Relaxed surfaces of AgInZrF8 (P-1)

Miller indices refer to the conventional cell with roughly a = 6.2 Å, b = 6.3 Å, c = 8.2 Å, alpha = 97.0°, beta = 88.4°, gamma = 117.3°. A slab's termination, or an adsorbate's site, needn't be the most stable one. Unless it was free, the lattice is the bulk crystal's, which may come from another functional.

A (1-10) slab (8 Ag, 64 F, 8 In and 8 Zr atoms), relaxed in r2SCAN:
88
Lattice="8.1526 0 0 1.3921 13.1878 0 0 0 25.328" pbc="T T F"
F 6.555 3.284 7.463
F 4 9.642 7.595
F 3.487 2.87 7.738
F 7.812 9.327 7.667
Ag 4.035 0.343 7.812
Ag 8.269 7.093 7.819
F 2.626 5.241 8.793
F 3.382 11.889 8.83
F 2.006 1.276 8.897
F 2.444 7.952 8.859
F 6.775 5.591 9.039
F 7.186 12.047 8.95
F 5.708 1.36 9.178
F 0.586 3.538 9.302
Zr 3.273 9.883 9.34
Zr 2.585 3.271 9.417
In 6.581 3.472 9.402
F 6.325 8.022 9.365
In 7.311 10.015 9.502
F 1.293 10.276 9.548
F 5.235 10.22 9.948
F 4.535 3.478 10.108
F 9.37 13.049 10.206
F 8.745 6.52 10.285
F 5.327 12.979 10.399
F 4.721 6.206 10.459
In 2.683 6.582 10.528
In 3.255 13.166 10.62
Zr 6.016 0.177 10.827
Zr 6.73 6.745 10.922
F 7.09 2.123 11.002
F 3.329 8.609 10.987
F 2.278 2.08 11.117
F 7.833 8.72 11.131
F 2.371 4.562 11.151
F 3.112 11.122 11.197
F 6.772 4.667 11.294
F 7.393 11.324 11.295
F 4.915 1.24 12.109
F 5.614 7.824 12.166
F 2.268 6.883 12.573
Ag 5.184 9.991 12.609
F 7.059 0.018 12.652
F 1.539 0.195 12.676
Ag 0.566 3.386 12.661
Ag 4.806 3.409 12.719
Ag 1.271 10.014 12.667
F 7.722 6.518 12.755
F 4.376 5.576 13.162
F 5.075 12.16 13.22
F 2.597 2.076 14.033
F 3.218 8.733 14.034
F 6.878 2.279 14.131
F 2.157 4.68 14.197
F 7.619 8.838 14.177
F 7.712 11.32 14.211
F 6.661 4.792 14.341
F 2.9 11.277 14.326
Zr 3.26 6.655 14.406
Zr 2.582 0.035 14.501
In 6.734 0.234 14.708
In 7.307 6.818 14.8
F 4.663 0.421 14.93
F 5.269 7.195 14.869
F 1.245 6.88 15.043
F 0.62 0.351 15.122
F 5.455 9.923 15.22
F 4.755 3.181 15.38
F 0.544 3.125 15.78
In 2.679 3.385 15.826
In 3.408 9.928 15.926
Zr 7.404 10.129 15.911
Zr 6.717 3.518 15.988
F 3.664 5.378 15.963
F 1.251 9.862 16.026
F 4.282 12.04 16.15
F 3.215 7.809 16.289
F 2.803 1.354 16.378
F 7.984 12.125 16.431
F 6.608 1.511 16.498
F 7.546 5.448 16.469
F 7.364 8.16 16.535
Ag 1.721 6.307 17.509
Ag 5.955 13.058 17.516
F 6.503 10.531 17.59
F 5.99 3.758 17.733
F 2.178 4.073 17.661
F 3.435 10.116 17.865
